Relaxed surfaces of HgMg2ZnTe4 (I-42m)

Miller indices refer to the conventional cell with roughly a = 6.4 Å, c = 12.6 Å. A slab's termination, or an adsorbate's site, needn't be the most stable one. Unless it was free, the lattice is the bulk crystal's, which may come from another functional.

A (001) slab (2 Hg, 4 Mg, 8 Te and 2 Zn atoms), relaxed in r2SCAN+rVV10 with the first 6 atoms held:
16
Lattice="6.3934 0 0 0 6.3934 0 0 0 27.0274" pbc="T T F"
Te 1.513 1.513 11.95
Te 4.88 4.88 11.95
Zn 0 0 13.514
Hg 3.197 3.197 13.514
Te 4.88 1.513 15.077
Te 1.513 4.88 15.077
Hg 0 0 8.566
Te 4.533 1.86 8.666
Te 1.86 4.533 8.666
Mg 3.197 0 10.325
Mg 0 3.197 10.325
Mg 3.197 0 16.699
Mg 0 3.197 16.699
Te 1.47 1.47 18.375
Zn 3.197 3.197 18.379
Te 4.924 4.924 18.375

A (102) slab (5 Hg, 10 Mg, 20 Te and 5 Zn atoms), relaxed in r2SCAN+rVV10:
40
Lattice="6.3934 0 0 0 18.0272 0 0 0 23.4894" pbc="T T F"
Te 4.855 9.052 6.989
Te 4.77 13.637 6.987
Te 4.975 4.462 7.132
Te 4.748 17.917 7.114
Mg 3.552 2.235 7.821
Hg 3.572 6.748 7.839
Mg 3.548 11.318 7.763
Zn 3.558 15.753 7.827
Zn 6.24 4.471 9.418
Mg 6.266 9.003 9.369
Hg 6.135 13.495 9.428
Mg 6.281 17.976 9.415
Te 1.388 2.302 9.479
Te 1.369 6.655 9.544
Te 1.555 15.744 9.458
Te 1.523 11.239 9.59
Hg 3.108 2.211 11.745
Te 4.804 4.515 11.672
Mg 3.081 6.721 11.725
Te 4.61 9.062 11.653
Zn 3.054 11.225 11.745
Te 4.61 13.388 11.837
Mg 3.081 15.729 11.764
Te 4.804 17.935 11.817
Te 1.523 11.211 13.9
Te 1.369 15.795 13.945
Te 1.388 2.121 14.01
Te 1.555 6.706 14.031
Mg 6.281 4.474 14.075
Hg 6.135 8.955 14.061
Mg 6.266 13.447 14.12
Zn 6.24 17.979 14.071
Mg 3.552 2.187 15.668
Zn 3.558 6.697 15.662
Mg 3.548 11.132 15.726
Hg 3.572 15.702 15.65
Te 4.748 4.533 16.375
Te 4.975 17.988 16.358
Te 4.77 8.813 16.503
Te 4.855 13.398 16.501

A (110) slab (3 Hg, 6 Mg, 12 Te and 3 Zn atoms), relaxed in r2SCAN+rVV10 with the first 8 atoms held:
24
Lattice="7.7979 0 0 -2.556 7.3671 0 0 0 25.7429" pbc="T T F"
Hg 0 0 11.681
Te 2.654 1.034 11.681
Zn 2.621 3.684 11.681
Te 5.135 4.52 11.681
Te 1.347 4.59 13.82
Mg 3.899 0 13.941
Mg -1.278 3.684 13.941
Te 6.524 0.906 14.062
Te 2.575 0.772 6.982
Te 5.356 4.681 6.982
Hg 3.03 3.392 7.756
Zn -2.212 7.122 7.791
Mg 3.836 0.019 9.339
Te 6.469 0.945 9.347
Mg 6.481 3.737 9.339
Te 1.306 4.619 9.602
Te 2.497 0.877 16.174
Te 5.232 4.72 16.174
Zn 7.766 0.022 16.272
Hg 2.507 3.765 16.297
Mg -0.895 3.435 17.926
Mg 1.703 7.087 17.926
Te 6.685 0.792 18.533
Te 1.456 4.513 18.782
